Relaxed structures: Fm-3m TiN(100) on Pbcm CaNb2O4(100)

8 cells of TiN(100) on 1 of CaNb2O4(100), with [011] along [001]; the film is strained by −0.8% and −2.6% in the plane and +0.8% along its normal. The learned potential PET-MAD placed the film on the substrate, for up to three pairs of terminations. DFT then relaxed up to 6 Å on each side of the interface, with the rest of the substrate held and the rest of the film rigid, and the same atoms of each slab alone.

The interface (20 Ca, 48 N, 40 Nb, 80 O and 48 Ti atoms), relaxed in r2SCAN+rVV10:
236
Lattice="5.8308 0 0 0 11.8797 0 0 0 53.76" pbc="T T F"
Nb 0 8.914 7.2
Nb 2.915 8.914 7.199
O 4.374 7.622 7.839
O 1.456 10.199 7.844
O 1.459 7.575 7.864
O 4.371 10.25 7.864
Ca 4.371 0.111 9.519
Ca 1.457 5.83 9.514
Nb 1.457 8.943 9.583
Nb 4.372 8.878 9.582
O 0.011 1.627 10.42
O 2.905 1.631 10.42
O 2.923 4.316 10.418
O 5.818 4.312 10.416
O 0.023 7.585 10.403
O 2.891 7.584 10.404
O 2.938 10.239 10.408
O 5.805 10.239 10.408
Nb 4.373 2.925 11.188
Nb 1.458 3.018 11.188
Ca 4.373 5.969 11.351
Ca 1.456 11.853 11.354
Nb 0 8.91 12.121
Nb 2.915 8.911 12.121
O 1.461 1.709 12.839
O 4.374 4.231 12.839
O 4.375 1.671 12.851
O 1.457 4.267 12.853
O 4.373 7.604 12.941
O 1.456 10.216 12.943
O 1.459 7.638 12.953
O 4.372 10.18 12.957
Nb 0 2.97 13.682
Nb 2.915 2.97 13.682
Ca 4.373 0.043 14.454
Ca 1.458 5.897 14.454
Nb 4.373 8.865 14.616
Nb 1.458 8.954 14.616
O 0.027 1.637 15.381
O 2.888 1.637 15.381
O 2.942 4.303 15.381
O 5.804 4.303 15.381
O 0.027 7.576 15.459
O 2.888 7.576 15.459
O 2.942 10.243 15.459
O 5.804 10.243 15.459
Nb 4.373 2.925 16.224
Nb 1.458 3.014 16.224
Ca 4.373 5.983 16.386
Ca 1.458 11.837 16.386
Nb 0 8.91 17.158
Nb 2.915 8.91 17.158
O 1.458 1.704 17.877
O 4.373 1.661 17.907
O 4.373 4.236 17.877
O 1.458 4.279 17.907
O 1.458 7.644 18.012
O 4.373 7.601 17.981
O 1.458 10.219 17.981
O 4.373 10.176 18.012
Nb 0 2.97 18.731
Nb 2.915 2.97 18.731
Ca 4.373 0.043 19.502
Ca 1.458 5.897 19.502
Nb 4.373 8.865 19.665
Nb 1.458 8.954 19.665
O 0.027 1.637 20.43
O 2.888 1.637 20.43
O 2.942 4.303 20.43
O 5.804 4.303 20.43
O 0.027 7.576 20.508
O 2.888 7.576 20.508
O 2.942 10.243 20.508
O 5.804 10.243 20.508
Nb 4.373 2.925 21.273
Nb 1.458 3.014 21.273
Ca 4.373 5.983 21.435
Ca 1.458 11.837 21.435
Nb 0 8.91 22.206
Nb 2.915 8.91 22.206
O 1.458 1.704 22.925
O 4.373 4.236 22.925
O 4.373 1.661 22.956
O 1.458 4.279 22.956
O 4.373 7.601 23.03
O 1.458 10.219 23.03
O 1.458 7.644 23.061
O 4.373 10.176 23.061
Nb 0 2.97 23.779
Nb 2.915 2.97 23.779
Ca 4.373 0.043 24.551
Ca 1.458 5.897 24.551
Nb 4.373 8.865 24.713
Nb 1.458 8.954 24.713
O 0.027 1.637 25.478
O 2.888 1.637 25.478
O 2.942 4.303 25.478
O 5.804 4.303 25.478
O 0.027 7.576 25.556
O 2.888 7.576 25.556
O 2.942 10.243 25.556
O 5.804 10.243 25.556
Nb 4.373 2.925 26.321
Nb 1.458 3.014 26.321
Ca 4.373 5.983 26.483
Ca 1.458 11.837 26.483
Nb 0 8.91 27.255
Nb 2.915 8.91 27.255
O 1.458 1.708 27.953
O 4.373 1.663 27.989
O 4.373 4.247 27.966
O 1.457 4.286 27.999
O 1.458 7.644 28.106
O 4.373 7.613 28.067
O 4.373 10.128 28.131
O 1.458 10.184 28.104
Nb 2.915 2.976 28.811
Nb 5.83 2.976 28.811
Ca 1.457 5.87 29.624
Ca 4.373 11.873 29.579
Nb 4.373 8.8 29.785
Nb 1.457 8.878 29.783
O 0.036 1.603 30.412
O 2.878 1.603 30.412
O 2.92 7.501 30.534
O 5.826 7.502 30.534
O 2.937 10.164 30.507
O 5.809 10.164 30.507
O 2.943 4.279 30.583
O 5.802 4.279 30.583
Ca 1.457 11.706 31.227
Nb 4.373 2.84 31.328
Nb 1.457 2.918 31.349
Ca 4.372 5.928 31.55
O 1.457 1.377 32.776
O 4.372 1.373 32.763
O 4.372 3.953 33.196
O 1.457 3.896 33.308
Nb 2.923 2.458 33.764
Nb 5.822 2.458 33.764
N 0 0.12 35.791
N 2.914 0.12 35.791
N 2.916 6.083 35.782
N 5.829 6.083 35.783
N 0 9.043 35.818
N 2.914 9.043 35.818
N 2.916 3.1 35.856
N 5.829 3.1 35.856
Ti 1.457 4.629 35.91
Ti 4.372 4.631 35.944
Ti 1.457 1.56 36.044
Ti 4.372 1.562 36.044
Ti 1.457 7.559 35.988
Ti 4.372 7.565 35.995
Ti 1.457 10.521 36.007
Ti 4.372 10.525 36.001
N 1.457 4.588 37.946
Ti 2.914 0.137 38.043
Ti 5.83 0.137 38.043
N 1.457 1.617 38.048
N 4.372 1.617 38.047
Ti 0.001 3.105 38
Ti 2.913 3.105 37.999
N 4.372 4.588 37.955
Ti 0.001 6.061 38.012
Ti 2.913 6.061 38.012
N 1.457 7.551 37.972
N 4.372 7.55 37.975
Ti 2.915 9.037 38.032
Ti 5.83 9.037 38.032
N 1.457 10.52 37.992
N 4.372 10.52 37.991
Ti 1.457 1.619 40.112
Ti 4.373 1.618 40.113
N -0.001 3.101 40.139
N 2.915 3.101 40.139
Ti 1.457 4.59 40.081
Ti 4.373 4.59 40.08
N 0 6.069 40.143
N 2.914 6.068 40.143
Ti 1.457 7.551 40.078
Ti 4.372 7.552 40.079
N 0 9.036 40.15
N 2.914 9.036 40.15
Ti 1.457 10.516 40.087
Ti 4.373 10.516 40.087
N 0 0.123 40.159
N 2.915 0.123 40.159
N 1.458 1.612 42.235
N 4.373 1.612 42.235
N 1.458 4.582 42.235
N 4.373 4.582 42.235
N 1.458 7.552 42.235
N 4.373 7.552 42.235
N 1.458 10.522 42.235
N 4.373 10.522 42.235
Ti 2.914 0.129 42.269
Ti 5.83 0.129 42.269
Ti 2.914 3.099 42.269
Ti 5.83 3.099 42.269
Ti 2.914 6.068 42.269
Ti 5.83 6.068 42.269
Ti 2.914 9.038 42.269
Ti 5.83 9.038 42.269
N 2.914 0.126 44.378
N 5.83 0.126 44.378
Ti 1.455 1.611 44.355
Ti 4.37 1.611 44.355
N 2.914 3.096 44.378
N 5.83 3.096 44.378
Ti 1.455 4.581 44.355
Ti 4.37 4.581 44.355
N 2.914 6.066 44.378
N 5.83 6.066 44.378
Ti 1.455 7.551 44.355
Ti 4.37 7.551 44.355
N 2.914 9.036 44.378
N 5.83 9.036 44.378
Ti 1.455 10.521 44.355
Ti 4.37 10.521 44.355
Ti 2.914 0.126 46.375
Ti 5.83 0.126 46.375
Ti 2.914 3.096 46.375
Ti 5.83 3.096 46.375
Ti 2.914 6.066 46.375
Ti 5.83 6.066 46.375
Ti 2.914 9.036 46.375
Ti 5.83 9.036 46.375
N 1.457 1.613 46.577
N 4.373 1.613 46.577
N 1.457 4.583 46.577
N 4.373 4.583 46.577
N 1.457 7.553 46.577
N 4.373 7.553 46.577
N 1.457 10.522 46.577
N 4.373 10.522 46.577

The slab of Pbcm CaNb2O4(100) alone (20 Ca, 40 Nb and 80 O atoms), relaxed in r2SCAN+rVV10:
140
Lattice="5.8308 0 0 0 11.8797 0 0 0 40.32" pbc="T T F"
Nb 0 8.914 6.89
Nb 2.915 8.914 6.889
O 4.374 7.622 7.53
O 1.456 10.199 7.535
O 1.459 7.575 7.555
O 4.371 10.25 7.555
Ca 4.371 0.111 9.209
Ca 1.457 5.83 9.204
Nb 1.457 8.943 9.273
Nb 4.372 8.878 9.273
O 0.011 1.627 10.111
O 2.905 1.631 10.11
O 2.923 4.316 10.109
O 5.818 4.312 10.107
O 0.023 7.585 10.094
O 2.891 7.584 10.095
O 2.938 10.239 10.098
O 5.805 10.239 10.098
Nb 4.373 2.925 10.879
Nb 1.458 3.018 10.879
Ca 4.373 5.969 11.041
Ca 1.456 11.853 11.045
Nb 0 8.91 11.811
Nb 2.915 8.911 11.811
O 1.461 1.709 12.53
O 4.375 1.671 12.542
O 4.374 4.231 12.529
O 1.457 4.267 12.544
O 1.459 7.638 12.643
O 4.373 7.604 12.631
O 1.456 10.216 12.634
O 4.372 10.18 12.647
Nb 0 2.97 13.373
Nb 2.915 2.97 13.373
Ca 4.373 0.043 14.144
Ca 1.458 5.897 14.144
Nb 4.373 8.865 14.307
Nb 1.458 8.954 14.307
O 0.027 1.637 15.072
O 2.888 1.637 15.072
O 2.942 4.303 15.072
O 5.804 4.303 15.072
O 0.027 7.576 15.149
O 2.888 7.576 15.149
O 2.942 10.243 15.149
O 5.804 10.243 15.149
Nb 4.373 2.925 15.914
Nb 1.458 3.014 15.914
Ca 4.373 5.983 16.077
Ca 1.458 11.837 16.077
Nb 0 8.91 16.848
Nb 2.915 8.91 16.848
O 1.458 1.704 17.567
O 4.373 1.661 17.598
O 4.373 4.236 17.567
O 1.458 4.279 17.598
O 1.458 7.644 17.703
O 4.373 7.601 17.672
O 1.458 10.219 17.672
O 4.373 10.176 17.703
Nb 0 2.97 18.421
Nb 2.915 2.97 18.421
Ca 4.373 0.043 19.193
Ca 1.458 5.897 19.193
Nb 4.373 8.865 19.355
Nb 1.458 8.954 19.355
O 0.027 1.637 20.12
O 2.888 1.637 20.12
O 2.942 4.303 20.12
O 5.804 4.303 20.12
O 0.027 7.576 20.198
O 2.888 7.576 20.198
O 2.942 10.243 20.198
O 5.804 10.243 20.198
Nb 4.373 2.925 20.963
Nb 1.458 3.014 20.963
Ca 4.373 5.983 21.125
Ca 1.458 11.837 21.125
Nb 0 8.91 21.897
Nb 2.915 8.91 21.897
O 1.458 1.704 22.616
O 4.373 1.661 22.646
O 4.373 4.236 22.616
O 1.458 4.279 22.646
O 4.373 7.601 22.72
O 1.458 10.219 22.72
O 1.458 7.644 22.751
O 4.373 10.176 22.751
Nb 0 2.97 23.47
Nb 2.915 2.97 23.47
Ca 4.373 0.043 24.241
Ca 1.458 5.897 24.241
Nb 4.373 8.865 24.404
Nb 1.458 8.954 24.404
O 0.027 1.637 25.169
O 2.888 1.637 25.169
O 2.942 4.303 25.169
O 5.804 4.303 25.169
O 0.027 7.576 25.247
O 2.888 7.576 25.247
O 2.942 10.243 25.247
O 5.804 10.243 25.247
Nb 4.373 2.925 26.012
Nb 1.458 3.014 26.012
Ca 4.373 5.983 26.174
Ca 1.458 11.837 26.174
Nb 0 8.91 26.945
Nb 2.915 8.91 26.945
O 1.458 1.701 27.652
O 4.373 1.659 27.685
O 4.373 4.239 27.652
O 1.458 4.281 27.686
O 4.373 7.626 27.776
O 1.458 7.669 27.812
O 1.458 10.194 27.776
O 4.373 10.15 27.812
Nb 0 2.97 28.503
Nb 2.915 2.97 28.503
Ca 4.373 0.034 29.285
Ca 1.458 5.905 29.285
Nb 4.373 8.869 29.476
Nb 1.458 8.95 29.476
O 0.03 1.632 30.188
O 2.885 1.632 30.188
O 2.945 4.308 30.188
O 5.801 4.308 30.188
O 0.005 7.576 30.214
O 2.91 7.576 30.214
O 2.921 10.244 30.214
O 5.825 10.244 30.214
Nb 4.373 2.933 31.042
Nb 1.458 3.006 31.042
Ca 4.373 6.007 31.107
Ca 1.458 11.812 31.107
O 1.458 1.65 32.679
O 4.373 1.696 32.746
O 1.458 4.242 32.747
O 4.373 4.289 32.68
Nb 0 2.969 33.437
Nb 2.915 2.969 33.437

The strained slab of Fm-3m TiN(100) alone (48 N and 48 Ti atoms), relaxed in r2SCAN+rVV10:
96
Lattice="5.8308 0 0 0 11.8797 0 0 0 24" pbc="T T F"
N 0.001 0.084 6.63
N 2.916 0.084 6.63
N 0.001 3.054 6.63
N 2.916 3.054 6.63
N 0.001 6.024 6.63
N 2.916 6.024 6.63
N 0.001 8.994 6.63
N 2.916 8.994 6.63
Ti 1.458 1.569 6.816
Ti 4.374 1.569 6.816
Ti 1.458 4.539 6.816
Ti 4.374 4.539 6.816
Ti 1.458 7.509 6.816
Ti 4.374 7.509 6.816
Ti 1.458 10.479 6.816
Ti 4.374 10.479 6.816
Ti 0.001 0.084 8.842
Ti 2.916 0.084 8.842
N 1.458 1.569 8.799
N 4.374 1.569 8.799
Ti 0.001 3.054 8.842
Ti 2.916 3.054 8.842
N 1.458 4.539 8.799
N 4.374 4.539 8.799
Ti 0.001 6.024 8.842
Ti 2.916 6.024 8.842
N 1.458 7.509 8.8
N 4.374 7.509 8.8
Ti 0 8.994 8.842
Ti 2.916 8.994 8.842
N 1.458 10.479 8.8
N 4.374 10.479 8.8
Ti 1.459 1.569 10.896
Ti 4.374 1.569 10.896
Ti 1.459 4.539 10.896
Ti 4.374 4.539 10.896
Ti 1.459 7.509 10.896
Ti 4.374 7.509 10.896
Ti 1.459 10.479 10.896
Ti 4.374 10.479 10.896
N 0.001 0.084 10.966
N 2.916 0.084 10.966
N 0.001 3.054 10.966
N 2.916 3.054 10.966
N 0.001 6.024 10.966
N 2.916 6.024 10.966
N 0.001 8.994 10.966
N 2.916 8.994 10.966
N 1.459 1.569 13.05
N 4.375 1.569 13.05
N 1.459 4.538 13.05
N 4.375 4.538 13.05
N 1.459 7.508 13.05
N 4.375 7.508 13.05
N 1.459 10.478 13.05
N 4.375 10.478 13.05
Ti 0 0.085 13.083
Ti 2.916 0.085 13.083
Ti 0 3.055 13.083
Ti 2.916 3.055 13.083
Ti 0 6.025 13.083
Ti 2.916 6.025 13.083
Ti 0 8.995 13.083
Ti 2.916 8.995 13.083
N 0 0.083 15.192
N 2.916 0.083 15.192
Ti 1.456 1.568 15.17
Ti 4.371 1.568 15.17
N 0 3.053 15.192
N 2.916 3.053 15.192
Ti 1.456 4.538 15.17
Ti 4.371 4.538 15.17
N 0 6.023 15.192
N 2.916 6.023 15.192
Ti 1.456 7.508 15.17
Ti 4.371 7.508 15.17
N 0 8.993 15.192
N 2.916 8.993 15.192
Ti 1.456 10.477 15.17
Ti 4.371 10.477 15.17
Ti 0 0.082 17.19
Ti 2.916 0.082 17.19
Ti 0 3.052 17.19
Ti 2.916 3.052 17.19
Ti 0 6.022 17.19
Ti 2.916 6.022 17.19
Ti 0 8.992 17.19
Ti 2.916 8.992 17.19
N 1.459 1.569 17.392
N 4.374 1.569 17.392
N 1.459 4.539 17.392
N 4.374 4.539 17.392
N 1.459 7.509 17.392
N 4.374 7.509 17.392
N 1.459 10.479 17.392
N 4.374 10.479 17.392

The interface (20 Ca, 48 N, 40 Nb, 80 O and 48 Ti atoms), relaxed in r2SCAN+rVV10:
236
Lattice="5.8308 0 0 0 11.8797 0 0 0 53.76" pbc="T T F"
Nb 1.459 8.869 7.197
Nb 4.375 8.962 7.197
O 2.969 7.565 7.87
O 5.784 7.565 7.868
O 0.051 10.262 7.873
O 2.867 10.26 7.874
Ca 4.377 5.954 8.965
Ca 1.462 11.871 8.972
Nb 0 8.913 9.614
Nb 2.916 8.912 9.614
O 1.456 1.699 10.37
O 4.37 1.692 10.406
O 4.369 4.249 10.37
O 1.453 4.255 10.404
O 1.458 7.647 10.431
O 4.374 7.618 10.426
O 1.457 10.205 10.43
O 4.372 10.175 10.438
Nb 2.914 2.973 11.129
Nb 5.829 2.974 11.129
Ca 4.374 0.062 11.918
Ca 1.458 5.883 11.917
Nb 1.457 8.948 12.109
Nb 4.373 8.873 12.109
O 0.023 1.648 12.833
O 2.896 1.648 12.835
O 2.937 4.294 12.835
O 5.81 4.294 12.836
O 0.022 7.573 12.931
O 2.896 7.572 12.932
O 2.937 10.247 12.934
O 5.809 10.247 12.935
Nb 4.373 2.925 13.687
Nb 1.458 3.014 13.687
Ca 4.373 5.983 13.849
Ca 1.458 11.837 13.849
Nb 0 8.91 14.62
Nb 2.915 8.91 14.62
O 1.458 1.704 15.339
O 4.373 4.236 15.339
O 4.373 1.661 15.37
O 1.458 4.279 15.37
O 4.373 7.601 15.444
O 1.458 10.219 15.444
O 1.458 7.644 15.475
O 4.373 10.176 15.475
Nb 0 2.97 16.193
Nb 2.915 2.97 16.193
Ca 4.373 0.043 16.965
Ca 1.458 5.897 16.965
Nb 4.373 8.865 17.127
Nb 1.458 8.954 17.127
O 0.027 1.637 17.892
O 2.888 1.637 17.892
O 2.942 4.303 17.892
O 5.804 4.303 17.892
O 0.027 7.576 17.97
O 2.888 7.576 17.97
O 2.942 10.243 17.97
O 5.804 10.243 17.97
Nb 4.373 2.925 18.735
Nb 1.458 3.014 18.735
Ca 4.373 5.983 18.897
Ca 1.458 11.837 18.897
Nb 0 8.91 19.669
Nb 2.915 8.91 19.669
O 1.458 1.704 20.388
O 4.373 1.661 20.419
O 4.373 4.236 20.388
O 1.458 4.279 20.419
O 1.458 7.644 20.523
O 4.373 7.601 20.492
O 1.458 10.219 20.492
O 4.373 10.176 20.523
Nb 0 2.97 21.242
Nb 2.915 2.97 21.242
Ca 4.373 0.043 22.013
Ca 1.458 5.897 22.013
Nb 4.373 8.865 22.176
Nb 1.458 8.954 22.176
O 0.027 1.637 22.941
O 2.888 1.637 22.941
O 2.942 4.303 22.941
O 5.804 4.303 22.941
O 0.027 7.576 23.018
O 2.888 7.576 23.018
O 2.942 10.243 23.018
O 5.804 10.243 23.018
Nb 4.373 2.925 23.784
Nb 1.458 3.014 23.784
Ca 4.373 5.983 23.946
Ca 1.458 11.837 23.946
Nb 0 8.91 24.717
Nb 2.915 8.91 24.717
O 1.458 1.704 25.436
O 4.373 4.236 25.436
O 4.373 1.661 25.467
O 1.458 4.279 25.467
O 4.373 7.601 25.541
O 1.458 10.219 25.541
O 1.458 7.644 25.572
O 4.373 10.176 25.572
Nb 0 2.97 26.29
Nb 2.915 2.97 26.29
Ca 4.373 0.043 27.062
Ca 1.458 5.897 27.062
Nb 4.373 8.865 27.224
Nb 1.458 8.954 27.224
O 0.025 1.632 27.959
O 2.891 1.632 27.959
O 2.938 4.307 27.97
O 5.809 4.307 27.97
O 0.027 7.588 28.073
O 2.889 7.588 28.073
O 2.942 10.21 28.087
O 5.804 10.21 28.087
Nb 4.373 2.929 28.789
Nb 1.458 3.005 28.791
Ca 4.373 5.993 28.99
Ca 1.458 11.784 28.986
Nb 0.004 8.867 29.821
Nb 2.912 8.867 29.821
O 4.373 1.637 30.42
O 1.458 1.688 30.403
O 4.373 4.214 30.46
O 1.458 4.254 30.5
O 4.373 7.59 30.521
O 1.458 10.156 30.52
O 1.458 7.593 30.595
O 4.373 10.124 30.551
Nb 2.917 2.924 31.27
Nb 5.829 2.924 31.27
Ca 4.373 11.839 31.89
Ca 1.458 5.839 32.035
O 2.953 1.516 32.827
O 5.793 1.516 32.827
O 0.05 4.146 33.046
O 2.865 4.146 33.046
Nb 1.458 2.685 33.733
Nb 4.373 2.778 33.735
N 1.458 0.879 35.692
N 4.373 0.873 35.691
N 1.458 6.778 35.684
N 4.373 6.778 35.744
N 4.373 9.765 35.742
N 1.458 3.785 35.763
N 4.373 3.796 35.768
N 1.458 9.766 35.761
Ti 2.917 5.308 35.913
Ti 5.83 5.308 35.913
Ti 2.917 8.274 35.931
Ti 5.83 8.274 35.931
Ti 0.003 11.244 35.939
Ti 2.913 11.244 35.939
Ti 2.918 2.296 36.054
Ti 5.829 2.296 36.054
N 0 5.298 37.914
N 2.915 5.298 37.914
N 0 8.266 37.916
N 2.915 8.266 37.916
N 0 11.235 37.926
N 2.916 11.235 37.926
Ti 1.458 0.846 38.007
Ti 4.373 0.845 38.008
N 0 2.329 38.041
N 2.916 2.329 38.041
Ti 1.458 3.81 37.987
Ti 4.373 3.813 37.986
Ti 1.458 6.777 37.959
Ti 4.373 6.779 37.962
Ti 1.458 9.753 37.975
Ti 4.373 9.753 37.971
Ti 0.001 5.307 40.034
Ti 2.915 5.307 40.034
Ti 0.001 8.265 40.026
Ti 2.915 8.265 40.026
Ti 0.001 11.229 40.035
Ti 2.915 11.229 40.035
N 1.458 0.835 40.12
N 4.373 0.835 40.119
Ti 0.001 2.329 40.075
Ti 2.915 2.329 40.075
N 1.458 3.818 40.108
N 4.373 3.819 40.108
N 1.458 6.786 40.095
N 4.373 6.785 40.099
N 1.458 9.748 40.101
N 4.373 9.747 40.099
Ti 1.458 0.845 42.226
Ti 4.373 0.845 42.226
N 0.001 2.329 42.194
N 2.916 2.329 42.194
Ti 1.458 3.815 42.226
Ti 4.373 3.815 42.226
N 0.001 5.299 42.194
N 2.916 5.299 42.194
Ti 1.458 6.785 42.226
Ti 4.373 6.785 42.226
N 0.001 8.269 42.194
N 2.916 8.269 42.194
Ti 1.458 9.755 42.226
Ti 4.373 9.755 42.226
N 0.001 11.239 42.194
N 2.916 11.239 42.194
N 1.457 0.843 44.336
N 4.373 0.843 44.336
Ti 2.913 2.328 44.313
Ti 5.829 2.328 44.313
N 1.457 3.813 44.336
N 4.373 3.813 44.336
Ti 2.913 5.298 44.313
Ti 5.829 5.298 44.313
N 1.457 6.783 44.336
N 4.373 6.783 44.336
Ti 2.913 8.268 44.313
Ti 5.829 8.268 44.313
N 1.457 9.753 44.336
N 4.373 9.753 44.336
Ti 2.913 11.238 44.313
Ti 5.829 11.238 44.313
Ti 1.458 0.843 46.333
Ti 4.373 0.843 46.333
Ti 1.458 3.812 46.333
Ti 4.373 3.812 46.333
Ti 1.458 6.782 46.333
Ti 4.373 6.782 46.333
Ti 1.458 9.752 46.333
Ti 4.373 9.752 46.333
N 0 2.329 46.535
N 2.916 2.329 46.535
N 0 5.299 46.535
N 2.916 5.299 46.535
N 0 8.269 46.535
N 2.916 8.269 46.535
N 0 11.239 46.535
N 2.916 11.239 46.535

The slab of Pbcm CaNb2O4(100) alone (20 Ca, 40 Nb and 80 O atoms), relaxed in r2SCAN+rVV10:
140
Lattice="5.8308 0 0 0 11.8797 0 0 0 40.32" pbc="T T F"
Nb 1.459 8.869 6.899
Nb 4.375 8.962 6.899
O 2.969 7.565 7.571
O 5.784 7.565 7.57
O 0.051 10.262 7.575
O 2.867 10.26 7.576
Ca 4.377 5.954 8.667
Ca 1.462 11.871 8.674
Nb 0 8.913 9.316
Nb 2.916 8.912 9.316
O 1.456 1.699 10.072
O 4.37 1.692 10.108
O 4.369 4.249 10.072
O 1.453 4.255 10.105
O 1.458 7.647 10.133
O 4.374 7.618 10.128
O 1.457 10.205 10.132
O 4.372 10.175 10.14
Nb 2.914 2.973 10.83
Nb 5.829 2.974 10.83
Ca 4.374 0.062 11.62
Ca 1.458 5.883 11.619
Nb 1.457 8.948 11.811
Nb 4.373 8.873 11.81
O 0.023 1.648 12.535
O 2.896 1.648 12.536
O 2.937 4.294 12.537
O 5.81 4.294 12.538
O 0.022 7.573 12.633
O 2.896 7.572 12.634
O 2.937 10.247 12.636
O 5.809 10.247 12.636
Nb 4.373 2.925 13.388
Nb 1.458 3.014 13.388
Ca 4.373 5.983 13.551
Ca 1.458 11.837 13.551
Nb 0 8.91 14.322
Nb 2.915 8.91 14.322
O 1.458 1.704 15.041
O 4.373 4.236 15.041
O 4.373 1.661 15.072
O 1.458 4.279 15.072
O 4.373 7.601 15.145
O 1.458 10.219 15.145
O 1.458 7.644 15.176
O 4.373 10.176 15.176
Nb 0 2.97 15.895
Nb 2.915 2.97 15.895
Ca 4.373 0.043 16.667
Ca 1.458 5.897 16.667
Nb 4.373 8.865 16.829
Nb 1.458 8.954 16.829
O 0.027 1.637 17.594
O 2.888 1.637 17.594
O 2.942 4.303 17.594
O 5.804 4.303 17.594
O 0.027 7.576 17.672
O 2.888 7.576 17.672
O 2.942 10.243 17.672
O 5.804 10.243 17.672
Nb 4.373 2.925 18.437
Nb 1.458 3.014 18.437
Ca 4.373 5.983 18.599
Ca 1.458 11.837 18.599
Nb 0 8.91 19.371
Nb 2.915 8.91 19.371
O 1.458 1.704 20.09
O 4.373 1.661 20.12
O 4.373 4.236 20.09
O 1.458 4.279 20.12
O 1.458 7.644 20.225
O 4.373 7.601 20.194
O 1.458 10.219 20.194
O 4.373 10.176 20.225
Nb 0 2.97 20.944
Nb 2.915 2.97 20.944
Ca 4.373 0.043 21.715
Ca 1.458 5.897 21.715
Nb 4.373 8.865 21.877
Nb 1.458 8.954 21.877
O 0.027 1.637 22.642
O 2.888 1.637 22.642
O 2.942 4.303 22.642
O 5.804 4.303 22.642
O 0.027 7.576 22.72
O 2.888 7.576 22.72
O 2.942 10.243 22.72
O 5.804 10.243 22.72
Nb 4.373 2.925 23.485
Nb 1.458 3.014 23.485
Ca 4.373 5.983 23.648
Ca 1.458 11.837 23.648
Nb 0 8.91 24.419
Nb 2.915 8.91 24.419
O 1.458 1.704 25.138
O 4.373 4.236 25.138
O 4.373 1.661 25.169
O 1.458 4.279 25.169
O 4.373 7.601 25.242
O 1.458 10.219 25.242
O 1.458 7.644 25.273
O 4.373 10.176 25.273
Nb 0 2.97 25.992
Nb 2.915 2.97 25.992
Ca 4.373 0.043 26.764
Ca 1.458 5.897 26.764
Nb 4.373 8.865 26.926
Nb 1.458 8.954 26.926
O 0.022 1.635 27.676
O 2.893 1.635 27.676
O 2.938 4.304 27.676
O 5.809 4.304 27.676
O 0.027 7.596 27.783
O 2.889 7.596 27.783
O 2.942 10.223 27.783
O 5.804 10.223 27.783
Nb 4.373 2.935 28.5
Nb 1.458 3.005 28.5
Ca 4.373 6.018 28.69
Ca 1.458 11.801 28.69
Nb 0 8.91 29.518
Nb 2.915 8.91 29.518
O 1.458 1.711 30.152
O 4.373 1.676 30.179
O 4.373 4.229 30.152
O 1.458 4.264 30.179
O 4.373 7.624 30.225
O 1.458 10.196 30.225
O 1.458 7.639 30.28
O 4.373 10.18 30.28
Nb 0 2.97 31
Nb 2.916 2.97 31
Ca 4.373 0.038 31.65
Ca 1.458 5.902 31.65
O 2.966 1.637 32.689
O 5.781 1.637 32.689
O 0.05 4.302 32.689
O 2.865 4.302 32.689
Nb 1.458 2.927 33.425
Nb 4.373 3.012 33.425
